Relaxed point defects in Ba3Y4O9 (R3)

Each is one defect in a periodic cell, named by the atoms that it adds and removes. Nearby atoms may have rearranged, and its site needn't be the most stable one. Unless it was free, the lattice is the bulk crystal's, which may come from another functional.

Ca in place of one Y atom (Ba12CaO36Y15, charge -1), loosely relaxed in r2SCAN:
64
Lattice="-6.0947 -3.5188 8.4727 0 7.0375 8.4727 -6.0947 3.5188 -8.4727" pbc="T T T"
Ba -6.097 3.519 -4.337
Ba -9.141 1.752 -2.427
Ba -3.042 1.754 -2.432
Ba -6.094 7.041 -2.437
O -5.79 1.764 -2.178
O -7.769 4.132 -2.175
O -4.723 4.658 -2.173
Y -6.094 3.52 -0.843
Ba -6.09 0.014 0.003
Ba -9.132 5.27 0.005
Ba -3.057 5.277 0.004
O -8.68 -0.101 0.743
O -4.892 2.288 0.726
O -7.761 3.097 0.731
O -1.666 3.094 0.748
O -5.626 5.174 0.729
O -7.94 7.568 0.746
O -2.566 -0.102 0.761
O -10.99 2.284 0.755
O -4.721 8.38 0.757
Y -9.137 1.75 1.835
Y -3.04 1.768 1.836
Y -6.107 7.036 1.835
Y -6.095 3.518 2.365
O -7.471 2.15 3.441
O -4.223 3.009 3.444
O -6.585 5.39 3.446
O -9.594 0.066 3.521
O -3.49 0.088 3.525
O -1.357 2.215 3.517
O -10.361 2.981 3.518
O -4.428 7.483 3.513
O -7.338 8.269 3.525
Ba -6.089 -0.004 4.17
Ba -9.147 5.282 4.168
Ba -3.04 5.284 4.173
Y -9.105 1.771 5.016
Y -3.077 1.787 5.017
Y -6.102 6.998 5.016
O -5.746 -1.756 6.331
O -7.768 0.584 6.32
O -4.746 1.155 6.318
O -8.817 3.532 6.32
O -2.718 3.539 6.321
O -10.835 5.862 6.33
O -4.72 5.87 6.321
O -7.793 6.425 6.32
O -1.688 6.453 6.342
Ba -6.095 3.518 6.772
Y -6.093 -0.021 7.649
Y -9.163 5.29 7.649
Y -3.027 5.292 7.652
Ba -6.091 -3.515 8.468
O -5.652 1.652 9.149
O -7.932 4.075 9.148
O -4.697 4.842 9.154
Ca -6.092 3.521 10.388
Y -6.088 0.018 10.816
Y -9.132 5.265 10.815
Y -3.065 5.275 10.816
O -6.501 1.74 12.129
O -4.359 4.054 12.116
O -7.434 4.759 12.127
Y -6.096 3.52 13.481

Ca in place of one Y atom (Ba12CaO36Y15, charge +1), loosely relaxed in r2SCAN:
64
Lattice="-6.0947 -3.5188 8.4727 0 7.0375 8.4727 -6.0947 3.5188 -8.4727" pbc="T T T"
Ba -6.12 3.451 -4.306
Ba -5.999 7.051 -2.55
Ba -3.015 1.808 -2.393
O -7.731 4.11 -2.161
O -4.701 4.637 -2.234
O -5.76 1.713 -2.127
Ba -9.076 1.744 -1.858
Y -6.037 3.527 -0.868
Ba -3.068 5.196 -0.075
Ba -9.117 5.173 -0.018
Ba -6.09 0.058 0.063
O -10.81 2.372 0.587
O -7.675 2.911 0.62
O -8.736 -0.109 0.666
O -2.603 -0.148 0.723
O -4.781 2.341 0.696
O -1.56 3.017 0.67
O -5.695 5.171 0.733
O -4.897 8.434 0.743
O -8.167 7.497 0.848
Y -9.093 1.732 1.833
Y -2.975 1.796 1.829
Y -6.152 7.005 1.854
Y -6.043 3.479 2.308
O -7.386 2.128 3.449
O -10.258 3.052 3.417
O -9.663 0.101 3.453
O -3.328 0.182 3.498
O -1.25 2.236 3.484
O -4.201 3.024 3.467
O -4.52 7.444 3.497
O -6.527 5.251 3.586
O -7.364 8.124 3.603
Ba -5.997 -0.099 4.061
Ba -3.012 5.301 4.109
Ba -9.134 5.357 4.13
Y -9.111 1.747 4.946
Y -2.973 1.785 5.012
Y -6.084 6.959 5.092
Ba -6.148 3.459 5.965
O -5.707 -1.721 6.244
O -7.739 0.622 6.245
O -4.701 1.205 6.24
O -8.874 3.554 6.201
O -10.762 5.983 6.223
O -2.568 3.571 6.265
O -1.649 6.453 6.342
O -7.767 6.371 6.366
O -4.754 5.756 6.545
Y -6.058 0.057 7.556
Y -9.188 5.239 7.63
Y -2.896 5.266 7.583
Ba -6.041 -3.399 8.447
O -5.614 1.655 9.128
O -8.21 3.971 9.219
Ca -6.423 3.341 10.338
O -5.076 5.176 10.392
Y -5.998 0.01 10.736
Y -9.258 5.257 10.811
Y -2.862 5.427 10.875
O -4.718 4.386 11.655
O -6.446 1.755 12.081
O -7.628 4.658 12.197
Y -6.164 3.551 13.476

Ca in place of one Y atom (Ba12CaO36Y15, atomic moments summing to 0.9 μB), loosely relaxed in r2SCAN:
64
Lattice="-6.0947 -3.5188 8.4727 0 7.0375 8.4727 -6.0947 3.5188 -8.4727" pbc="T T T"
Ba -6.124 3.529 -4.253
Ba -3.086 1.734 -2.437
Ba -6.139 6.999 -2.406
O -5.783 1.742 -2.202
O -7.803 4.177 -2.157
O -4.7 4.745 -2.197
Ba -9.084 1.796 -1.889
Ca -6.055 3.536 -0.828
Ba -6.1 0.038 -0.003
Ba -9.102 5.291 0.003
Ba -3.066 5.259 -0.019
Ba -6.085 10.531 -0.012
O -8.769 -0.06 0.653
O -2.557 -0.117 0.738
O -10.956 2.324 0.688
O -7.814 3.042 0.712
O -1.649 3.089 0.747
O -7.912 7.581 0.705
O -4.68 8.343 0.725
O -4.877 2.234 0.785
O -5.578 5.179 0.801
Y -3.023 1.745 1.84
Y -6.08 7.054 1.836
Y -9.171 1.748 1.874
Y -6.093 3.501 2.307
O -7.478 2.157 3.424
O -6.565 5.379 3.442
O -9.592 0.064 3.509
O -3.484 0.098 3.47
O -10.378 2.99 3.506
O -4.26 2.98 3.454
O -4.392 7.504 3.517
O -7.283 8.271 3.458
O -1.363 2.266 3.551
Ba -3.069 5.271 4.142
Ba -6.061 0.001 4.16
Ba -9.128 5.282 4.156
Y -9.096 1.78 5.017
Y -3.1 1.752 5.014
Y -6.122 7.015 5.006
O -5.709 -1.771 6.321
O -7.788 0.535 6.286
O -4.761 1.144 6.322
O -8.721 3.526 6.301
O -2.798 3.538 6.31
O -10.841 5.801 6.287
O -4.714 5.913 6.322
O -7.804 6.444 6.311
O -1.679 6.438 6.289
Ba -6.044 3.531 6.589
Y -6.121 -0.023 7.622
Y -9.158 5.253 7.607
Y -3.021 5.307 7.638
O -5.682 1.704 9.133
O -4.725 4.816 9.141
O -7.88 4.099 9.152
Y -6.089 3.523 10.334
Y -6.096 0.019 10.802
Y -9.137 5.281 10.791
Y -3.032 5.273 10.831
O -4.426 3.936 11.912
O -6.545 1.842 11.965
O -7.326 4.752 11.981
Y -6.058 3.52 13.49

Ca in place of one Y atom (Ba12CaO36Y15, charge +2, atomic moments summing to 0.9 μB), loosely relaxed in r2SCAN:
64
Lattice="-6.0947 -3.5188 8.4727 0 7.0375 8.4727 -6.0947 3.5188 -8.4727" pbc="T T T"
Ba -6.093 3.503 -4.279
Ba -9.203 1.621 -2.4
Ba -2.963 1.73 -2.434
Ba -6.054 7.105 -2.388
O -4.759 4.774 -2.262
O -5.621 1.772 -2.243
O -7.926 3.963 -1.736
Ca -5.861 3.487 -0.786
O -8.12 3.099 -0.499
Ba -6.105 10.507 -0.007
O -8.73 -0.062 0.664
O -4.656 8.291 0.687
O -2.629 -0.104 0.772
O -11.131 2.257 0.783
O -1.762 3.119 0.789
O -7.869 7.634 0.772
O -5.616 5.102 0.878
O -5.003 2.17 0.961
Y -9.318 1.674 1.843
Y -3.041 1.726 1.91
Y -6.05 7.038 1.853
Y -5.947 3.533 2.482
O -7.605 2.29 3.149
O -9.657 0.115 3.41
O -10.416 3.009 3.495
O -6.509 5.403 3.511
O -4.361 7.486 3.486
O -7.313 8.233 3.538
O -3.423 0.042 3.624
O -1.386 2.23 3.649
O -4.258 2.925 3.65
Ba -9.108 5.276 4.138
Ba -6.082 0.083 4.15
Ba -3.029 5.251 4.197
Y -9.133 1.814 4.986
Y -6.024 7.021 5.033
Y -3.097 1.75 5.117
O -5.82 -1.72 6.29
O -7.785 0.617 6.264
O -8.804 3.549 6.277
O -4.661 5.868 6.334
O -10.761 5.956 6.278
O -7.7 6.388 6.318
O -1.641 6.404 6.307
O -4.781 1.19 6.384
O -2.666 3.472 6.421
Ba -6.081 3.566 6.653
Y -6.141 -0.015 7.649
Y -9.137 5.299 7.605
Y -2.99 5.303 7.655
Ba -9.14 1.812 8.46
Ba -6.071 7.025 8.473
Ba -3.134 1.915 8.587
O -7.839 4.122 9.126
O -4.677 4.696 9.124
O -5.743 1.685 9.181
Y -6.096 3.52 10.36
Y -6.169 0.007 10.841
Y -9.12 5.271 10.767
Y -3.026 5.268 10.837
O -4.415 3.958 11.945
O -6.555 1.861 11.998
O -7.319 4.804 11.974
Y -6.081 3.549 13.475
